Relaxed structures: Na4BaAs2

Biaxial strain was applied to Na4BaAs2 in the (10-10) plane. Positive strain is tensile. Indices refer to the conventional cell of the ordered crystal (R-3m). The atoms and the rest of the lattice relaxed, so that the only stress is the imposed one.

Na4BaAs2 (R-3m), relaxed in HSE06 (VASP):
{"group": "R-3m", "cell": {"a": 5.0, "c": 26.196}, "sites": [["As", "6c", 0, 0, 0.2537], ["Ba", "3a", 0, 0, 0], ["Na", "6c", 0, 0, 0.1386], ["Na", "6c", 0, 0, 0.4194]]}

Na4BaAs2 (R-3m), +1% biaxial strain in the (10-10) plane, relaxed in HSE06 (VASP):
{"group": "C2/m", "cell": {"a": 8.615, "b": 5.05, "c": 9.278, "beta": 108.08}, "sites": [["As", "4i", 0.2491, 0.5, 0.2396], ["Ba", "2a", 0, 0, 0], ["Na", "4i", 0.0788, 0.5, 0.7415], ["Na", "4i", 0.1386, 0, 0.4156]]}

Na4BaAs2 (R-3m), +1% biaxial strain in the (10-10) plane, relaxed in PBEsol (GPAW):
{"group": "C2/m", "cell": {"a": 8.597, "b": 5.04, "c": 9.182, "beta": 108.3}, "sites": [["As", "4i", 0.2477, 0.5, 0.2359], ["Ba", "2a", 0, 0, 0], ["Na", "4i", 0.08, 0.5, 0.7443], ["Na", "4i", 0.1387, 0, 0.4165]]}

Na4BaAs2 (R-3m), +1% biaxial strain in the (10-10) plane, relaxed in r2SCAN (VASP):
{"group": "C2/m", "cell": {"a": 8.603, "b": 5.044, "c": 9.278, "beta": 108.09}, "sites": [["As", "4i", 0.2497, 0.5, 0.2414], ["Ba", "2a", 0, 0, 0], ["Na", "4i", 0.0788, 0.5, 0.7417], ["Na", "4i", 0.1383, 0, 0.4147]]}

Na4BaAs2 (R-3m), +2% biaxial strain in the (10-10) plane, relaxed in HSE06 (VASP):
{"group": "C2/m", "cell": {"a": 8.573, "b": 5.1, "c": 9.356, "beta": 107.83}, "sites": [["As", "4i", 0.2486, 0, 0.76], ["Ba", "2a", 0, 0, 0], ["Na", "4i", 0.0779, 0.5, 0.7415], ["Na", "4i", 0.1383, 0, 0.4149]]}

Na4BaAs2 (R-3m), +2% biaxial strain in the (10-10) plane, relaxed in PBEsol (GPAW):
{"group": "C2/m", "cell": {"a": 8.553, "b": 5.09, "c": 9.263, "beta": 108.12}, "sites": [["As", "4i", 0.2496, 0, 0.7636], ["Ba", "2a", 0, 0, 0], ["Na", "4i", 0.0785, 0.5, 0.7441], ["Na", "4i", 0.1386, 0, 0.4163]]}

Na4BaAs2 (R-3m), +2% biaxial strain in the (10-10) plane, relaxed in r2SCAN (VASP):
{"group": "C2/m", "cell": {"a": 8.561, "b": 5.094, "c": 9.356, "beta": 107.82}, "sites": [["As", "4i", 0.2483, 0, 0.7581], ["Ba", "2a", 0, 0, 0], ["Na", "4i", 0.0783, 0.5, 0.7416], ["Na", "4i", 0.1378, 0, 0.4141]]}

Na4BaAs2 (R-3m), +3% biaxial strain in the (10-10) plane, relaxed in HSE06 (VASP):
{"group": "C2/m", "cell": {"a": 8.531, "b": 5.15, "c": 9.436, "beta": 107.6}, "sites": [["As", "4i", 0.2456, 0, 0.7595], ["Ba", "2a", 0, 0, 0], ["Na", "4i", 0.0759, 0.5, 0.7411], ["Na", "4i", 0.1379, 0, 0.4152]]}

Na4BaAs2 (R-3m), +3% biaxial strain in the (10-10) plane, relaxed in PBEsol (GPAW):
{"group": "C2/m", "cell": {"a": 8.513, "b": 5.14, "c": 9.343, "beta": 107.92}, "sites": [["As", "4i", 0.247, 0, 0.7631], ["Ba", "2a", 0, 0, 0], ["Na", "4i", 0.077, 0.5, 0.7439], ["Na", "4i", 0.1386, 0, 0.4161]]}

Na4BaAs2 (R-3m), +3% biaxial strain in the (10-10) plane, relaxed in r2SCAN (VASP):
{"group": "C2/m", "cell": {"a": 8.526, "b": 5.143, "c": 9.434, "beta": 107.56}, "sites": [["As", "4i", 0.2458, 0, 0.7581], ["Ba", "2a", 0, 0, 0], ["Na", "4i", 0.0773, 0.5, 0.7435], ["Na", "4i", 0.1375, 0, 0.4142]]}

Na4BaAs2 (R-3m), +3% biaxial strain in the (10-10) plane, other dimensions held, relaxed in HSE06 (VASP):
{"group": "C2/m", "cell": {"a": 8.661, "b": 5.15, "c": 9.446, "beta": 107.8}, "sites": [["As", "4i", 0.2477, 0, 0.76], ["Ba", "2a", 0, 0, 0], ["Na", "4i", 0.0772, 0.5, 0.7425], ["Na", "4i", 0.1382, 0, 0.4158]]}

Na4BaAs2 (R-3m), +3% biaxial strain in the (10-10) plane, other dimensions held, relaxed in PBEsol (GPAW):
{"group": "C2/m", "cell": {"a": 8.643, "b": 5.14, "c": 9.345, "beta": 107.96}, "sites": [["As", "4i", 0.2493, 0, 0.7637], ["Ba", "2a", 0, 0, 0], ["Na", "4i", 0.0785, 0.5, 0.7451], ["Na", "4i", 0.1386, 0, 0.4166]]}

Na4BaAs2 (R-3m), +3% biaxial strain in the (10-10) plane, other dimensions held, relaxed in r2SCAN (VASP):
{"group": "C2/m", "cell": {"a": 8.649, "b": 5.143, "c": 9.445, "beta": 107.77}, "sites": [["As", "4i", 0.2481, 0, 0.7584], ["Ba", "2a", 0, 0, 0], ["Na", "4i", 0.0787, 0.5, 0.7433], ["Na", "4i", 0.1372, 0, 0.4153]]}
